Relaxed crystal structures

Cu2WSe4 (I-42m), relaxed in HSE06:
{"group": "I-42m", "cell": {"a": 5.617, "c": 11.894}, "sites": [["W", "2a", 0, 0, 0], ["Cu", "4c", 0, 0.5, 0], ["Se", "8i", 0.2372, 0.2372, 0.1181]]}

CuAsSe (Pnma), relaxed in HSE06:
{"group": "Pnma", "cell": {"a": 11.812, "b": 3.907, "c": 5.658}, "sites": [["Cu", "4c", 0.1675, 0.25, 0.0826], ["As", "4c", 0.0143, 0.25, 0.3607], ["Se", "4c", 0.1653, 0.75, 0.8321]]}

Cu3TaTe2Se2 (F-43m), relaxed in HSE06:
{"group": "F-43m", "cell": {"a": 11.796}, "sites": [["Ta", "4a", 0, 0, 0], ["Ta", "4b", 0.5, 0.5, 0.5], ["Cu", "24f", 0.2467, 0, 0], ["Se", "16e", 0.1187, 0.1187, 0.1187], ["Te", "16e", 0.6292, 0.6292, 0.6292]]}

Cu4HfSe4 (R3m), relaxed in r2SCANh:
{"group": "R3m", "cell": {"a": 8.027, "c": 10.17}, "sites": [["Hf", "3a", 0, 0, 0], ["Se", "3a", 0, 0, 0.2441], ["Cu", "3a", 0, 0, 0.6829], ["Cu", "9b", 0.3368, 0.1684, 0.1662], ["Se", "9b", 0.3418, 0.1709, 0.9159]]}

Cu4TiTeSe3 (R3m), relaxed in r2SCANh:
{"group": "R3m", "cell": {"a": 8.022, "c": 10.019}, "sites": [["Ti", "3a", 0, 0, 0], ["Te", "3a", 0, 0, 0.2582], ["Cu", "3a", 0, 0, 0.6736], ["Cu", "9b", 0.343, 0.1715, 0.1631], ["Se", "9b", 0.33, 0.165, 0.9177]]}

Cu4ZrSe4 (R3m), relaxed in HSE06:
{"group": "R3m", "cell": {"a": 8.138, "c": 10.264}, "sites": [["Zr", "3a", 0, 0, 0], ["Se", "3a", 0, 0, 0.2425], ["Cu", "3a", 0, 0, 0.6621], ["Cu", "9b", 0.3348, 0.1674, 0.1657], ["Se", "9b", 0.338, 0.169, 0.9157]]}

NaCu3TiSe4 (P-421m), relaxed in HSE06:
{"group": "P-42_1m", "cell": {"a": 5.764, "c": 12.36}, "sites": [["Ti", "2c", 0, 0.5, 0.225], ["Cu", "2c", 0, 0.5, -0.0008], ["Na", "2c", 0, 0.5, 0.5112], ["Cu", "4d", 0, 0, 0.2256], ["Se", "4e", 0.2431, 0.7431, 0.1136], ["Se", "4e", 0.7388, 0.2388, 0.6636]]}

NaCu3TiSe4 (Cm), relaxed in HSE06:
{"group": "Cm", "cell": {"a": 8.059, "b": 8.102, "c": 12.188, "beta": 98.89}, "sites": [["Na", "2a", 0, 0, 0], ["Na", "2a", 0.4962, 0, 0.9865], ["Cu", "2a", 0.1234, 0, 0.5179], ["Cu", "2a", 0.6236, 0, 0.5181], ["Cu", "4b", 0.3196, 0.2508, 0.286], ["Cu", "4b", 0.4288, 0.2502, 0.7525], ["Ti", "2a", 0.1781, 0, 0.7518], ["Ti", "2a", 0.5689, 0, 0.2864], ["Se", "2a", 0.3011, 0, 0.1735], ["Se", "2a", 0.3961, 0, 0.638], ["Se", "2a", 0.7826, 0, 0.1714], ["Se", "2a", 0.907, 0, 0.6379], ["Se", "4b", 0.0969, 0.2557, 0.4027], ["Se", "4b", 0.2066, 0.2378, 0.871]]}
